Relaxed structures: MgGa4O7

In MgGa4O7, one Mg atom in 4 was replaced by Na or Zn. All runs used one cell of 48 atoms, in which the atoms and the lattice relaxed.

MgGa4O7 (C2/c), relaxed in PBEsol:
{"group": "C2/c", "cell": {"a": 12.599, "b": 8.885, "c": 5.474, "beta": 105.14}, "sites": [["Ga", "8f", 0.1208, 0.4357, 0.7109], ["Ga", "8f", 0.1467, 0.0839, 0.832], ["Mg", "4e", 0, 0.2186, 0.25], ["O", "4e", 0, 0.4534, 0.25], ["O", "8f", 0.1011, 0.2411, 0.6126], ["O", "8f", 0.1056, 0.0848, 0.1306], ["O", "8f", 0.1987, 0.4349, 0.0547]]}

MgGa4O7 (C2/c), relaxed in r2SCAN+D3(BJ)-ATM:
{"group": "C2/c", "cell": {"a": 12.545, "b": 8.839, "c": 5.461, "beta": 104.97}, "sites": [["Ga", "8f", 0.1213, 0.4359, 0.7127], ["Ga", "8f", 0.1464, 0.0838, 0.8321], ["Mg", "4e", 0, 0.2196, 0.25], ["O", "4e", 0, 0.454, 0.25], ["O", "8f", 0.1014, 0.2413, 0.6133], ["O", "8f", 0.1054, 0.0852, 0.1308], ["O", "8f", 0.1993, 0.4355, 0.0552]]}

Na substituting for Mg in MgGa4O7 (C2/c), 1 in 4, spin-polarized, relaxed in r2SCAN:
{"group": "C2", "cell": {"a": 14.389, "b": 8.966, "c": 11.005, "beta": 122.17}, "sites": [["Ga", "4c", 0.1189, 0.5666, 0.3867], ["Ga", "4c", 0.1201, 0.4359, 0.638], ["Ga", "4c", 0.122, 0.5607, 0.8901], ["Ga", "4c", 0.1227, 0.4342, 0.1403], ["Ga", "4c", 0.1455, 0.9155, 0.854], ["Ga", "4c", 0.1462, 0.0852, 0.1076], ["Ga", "4c", 0.1477, 0.0863, 0.6096], ["Ga", "4c", 0.1509, 0.9197, 0.3678], ["Mg", "2b", 0, 0.7833, 0.5], ["Mg", "4c", 0.003, 0.2195, 0.253], ["Na", "2a", 0, 0.7744, 0], ["O", "2a", 0, 0.5286, 0], ["O", "2b", 0, 0.5474, 0.5], ["O", "4c", 0.0014, 0.4542, 0.7479], ["O", "4c", 0.0989, 0.0796, 0.9143], ["O", "4c", 0.1016, 0.2433, 0.6705], ["O", "4c", 0.1033, 0.759, 0.4227], ["O", "4c", 0.1035, 0.9194, 0.6642], ["O", "4c", 0.1051, 0.2423, 0.1741], ["O", "4c", 0.1066, 0.9274, 0.1782], ["O", "4c", 0.1067, 0.0874, 0.4206], ["O", "4c", 0.11, 0.7539, 0.9165], ["O", "4c", 0.196, 0.4372, 0.5417], ["O", "4c", 0.1988, 0.5623, 0.2963], ["O", "4c", 0.2018, 0.4394, 0.0493], ["O", "4c", 0.2023, 0.5542, 0.7988]]}

Na substituting for Mg in MgGa4O7 (C2/c), 1 in 4, spin-polarized, relaxed in PBEsol:
{"group": "C2", "cell": {"a": 14.386, "b": 8.992, "c": 11.016, "beta": 122.05}, "sites": [["Ga", "4c", 0.1186, 0.5668, 0.3872], ["Ga", "4c", 0.1199, 0.4356, 0.6384], ["Ga", "4c", 0.122, 0.561, 0.8904], ["Ga", "4c", 0.1222, 0.4338, 0.1409], ["Ga", "4c", 0.1457, 0.9157, 0.8541], ["Ga", "4c", 0.1461, 0.0845, 0.1082], ["Ga", "4c", 0.1479, 0.0866, 0.6096], ["Ga", "4c", 0.151, 0.9196, 0.3675], ["Mg", "2b", 0, 0.784, 0.5], ["Mg", "4c", 0.0029, 0.2188, 0.2529], ["Na", "2a", 0, 0.7756, 0], ["O", "2a", 0, 0.53, 0], ["O", "2b", 0, 0.548, 0.5], ["O", "4c", 0.0015, 0.4538, 0.7482], ["O", "4c", 0.0997, 0.0799, 0.915], ["O", "4c", 0.1013, 0.243, 0.671], ["O", "4c", 0.1028, 0.7593, 0.4229], ["O", "4c", 0.1038, 0.9195, 0.6644], ["O", "4c", 0.1043, 0.242, 0.1741], ["O", "4c", 0.1066, 0.9267, 0.1782], ["O", "4c", 0.107, 0.0874, 0.4207], ["O", "4c", 0.11, 0.7544, 0.9172], ["O", "4c", 0.1953, 0.4355, 0.5408], ["O", "4c", 0.1982, 0.5632, 0.2958], ["O", "4c", 0.2011, 0.4384, 0.0488], ["O", "4c", 0.2017, 0.5557, 0.798]]}

Na substituting for Mg in MgGa4O7 (C2/c), 1 in 4, spin-polarized, relaxed in r2SCAN+D3(BJ)-ATM:
{"group": "C2", "cell": {"a": 14.355, "b": 8.948, "c": 10.985, "beta": 122.22}, "sites": [["Ga", "4c", 0.119, 0.5665, 0.3872], ["Ga", "4c", 0.12, 0.4359, 0.6385], ["Ga", "4c", 0.1219, 0.5608, 0.8906], ["Ga", "4c", 0.1228, 0.4342, 0.1407], ["Ga", "4c", 0.1452, 0.9155, 0.8537], ["Ga", "4c", 0.1461, 0.0854, 0.1073], ["Ga", "4c", 0.1476, 0.0864, 0.6094], ["Ga", "4c", 0.1508, 0.9195, 0.3675], ["Mg", "2b", 0, 0.783, 0.5], ["Mg", "4c", 0.0031, 0.2199, 0.2531], ["Na", "2a", 0, 0.7741, 0], ["O", "2a", 0, 0.5289, 0], ["O", "2b", 0, 0.5476, 0.5], ["O", "4c", 0.0015, 0.454, 0.7478], ["O", "4c", 0.0987, 0.0799, 0.9139], ["O", "4c", 0.1016, 0.243, 0.6709], ["O", "4c", 0.1033, 0.7591, 0.4231], ["O", "4c", 0.1036, 0.919, 0.6639], ["O", "4c", 0.1053, 0.2422, 0.1747], ["O", "4c", 0.1065, 0.927, 0.1777], ["O", "4c", 0.1068, 0.0877, 0.4203], ["O", "4c", 0.1099, 0.7542, 0.9171], ["O", "4c", 0.1959, 0.4363, 0.5418], ["O", "4c", 0.1986, 0.5632, 0.2963], ["O", "4c", 0.2017, 0.4386, 0.0493], ["O", "4c", 0.2022, 0.5551, 0.7989]]}

Zn substituting for Mg in MgGa4O7 (C2/c), 1 in 4, relaxed in r2SCAN:
{"group": "C2", "cell": {"a": 14.388, "b": 8.852, "c": 10.95, "beta": 122.34}, "sites": [["Ga", "4c", 0.1208, 0.5638, 0.8897], ["Ga", "4c", 0.1213, 0.4358, 0.6398], ["Ga", "4c", 0.1214, 0.5638, 0.3899], ["Ga", "4c", 0.1215, 0.4366, 0.1402], ["Ga", "4c", 0.1462, 0.0837, 0.605], ["Ga", "4c", 0.1465, 0.9156, 0.3558], ["Ga", "4c", 0.1465, 0.9172, 0.8551], ["Ga", "4c", 0.1466, 0.0839, 0.1051], ["Mg", "2b", 0, 0.7803, 0.5], ["Mg", "4c", 0.0004, 0.2194, 0.2501], ["O", "2a", 0, 0.5458, 0], ["O", "2b", 0, 0.5456, 0.5], ["O", "4c", 0.0003, 0.454, 0.2499], ["O", "4c", 0.101, 0.2412, 0.669], ["O", "4c", 0.1015, 0.7582, 0.4197], ["O", "4c", 0.1017, 0.2415, 0.1694], ["O", "4c", 0.1021, 0.7589, 0.9192], ["O", "4c", 0.105, 0.0853, 0.9148], ["O", "4c", 0.1051, 0.9151, 0.6648], ["O", "4c", 0.1053, 0.0846, 0.4149], ["O", "4c", 0.1061, 0.915, 0.1656], ["O", "4c", 0.1993, 0.5631, 0.7972], ["O", "4c", 0.1995, 0.4369, 0.0473], ["O", "4c", 0.1995, 0.436, 0.5471], ["O", "4c", 0.1999, 0.5633, 0.2978], ["Zn", "2a", 0, 0.7822, 0]]}

Zn substituting for Mg in MgGa4O7 (C2/c), 1 in 4, relaxed in PBEsol:
{"group": "C2", "cell": {"a": 14.366, "b": 8.881, "c": 10.954, "beta": 122.17}, "sites": [["Ga", "4c", 0.1201, 0.5641, 0.8907], ["Ga", "4c", 0.1209, 0.4356, 0.6409], ["Ga", "4c", 0.121, 0.4365, 0.1412], ["Ga", "4c", 0.1212, 0.5638, 0.391], ["Ga", "4c", 0.1462, 0.0839, 0.605], ["Ga", "4c", 0.1466, 0.9151, 0.3556], ["Ga", "4c", 0.1467, 0.917, 0.8554], ["Ga", "4c", 0.1469, 0.0843, 0.1051], ["Mg", "2b", 0, 0.781, 0.5], ["Mg", "4c", 0.0004, 0.2186, 0.2502], ["O", "2a", 0, 0.547, 0], ["O", "2b", 0, 0.5462, 0.5], ["O", "4c", 0.0005, 0.4532, 0.2499], ["O", "4c", 0.1006, 0.2408, 0.6694], ["O", "4c", 0.1012, 0.7584, 0.4202], ["O", "4c", 0.1013, 0.7595, 0.9198], ["O", "4c", 0.1014, 0.2412, 0.1697], ["O", "4c", 0.1054, 0.9151, 0.665], ["O", "4c", 0.1054, 0.0854, 0.9149], ["O", "4c", 0.1056, 0.0844, 0.4148], ["O", "4c", 0.1064, 0.9149, 0.1654], ["O", "4c", 0.1985, 0.5648, 0.797], ["O", "4c", 0.1988, 0.4354, 0.0469], ["O", "4c", 0.1989, 0.4345, 0.5471], ["O", "4c", 0.1994, 0.5646, 0.2977], ["Zn", "2a", 0, 0.7836, 0]]}

Zn substituting for Mg in MgGa4O7 (C2/c), 1 in 4, relaxed in r2SCAN+D3(BJ)-ATM:
{"group": "C2", "cell": {"a": 14.354, "b": 8.835, "c": 10.931, "beta": 122.39}, "sites": [["Ga", "4c", 0.1209, 0.5639, 0.8901], ["Ga", "4c", 0.1214, 0.4357, 0.6402], ["Ga", "4c", 0.1215, 0.5638, 0.3902], ["Ga", "4c", 0.1216, 0.4365, 0.1406], ["Ga", "4c", 0.1461, 0.0838, 0.6048], ["Ga", "4c", 0.1464, 0.9171, 0.8549], ["Ga", "4c", 0.1464, 0.9155, 0.3556], ["Ga", "4c", 0.1465, 0.084, 0.1049], ["Mg", "2b", 0, 0.78, 0.5], ["Mg", "4c", 0.0004, 0.2197, 0.2501], ["O", "2a", 0, 0.5459, 0], ["O", "2b", 0, 0.5457, 0.5], ["O", "4c", 0.0004, 0.4539, 0.2499], ["O", "4c", 0.101, 0.2411, 0.6694], ["O", "4c", 0.1015, 0.7583, 0.4201], ["O", "4c", 0.1017, 0.2414, 0.1698], ["O", "4c", 0.1022, 0.759, 0.9196], ["O", "4c", 0.1051, 0.0856, 0.9146], ["O", "4c", 0.1052, 0.9149, 0.6646], ["O", "4c", 0.1054, 0.0849, 0.4146], ["O", "4c", 0.1062, 0.9147, 0.1654], ["O", "4c", 0.1992, 0.564, 0.7971], ["O", "4c", 0.1994, 0.4351, 0.547], ["O", "4c", 0.1994, 0.436, 0.0472], ["O", "4c", 0.1998, 0.5643, 0.2977], ["Zn", "2a", 0, 0.7819, 0]]}
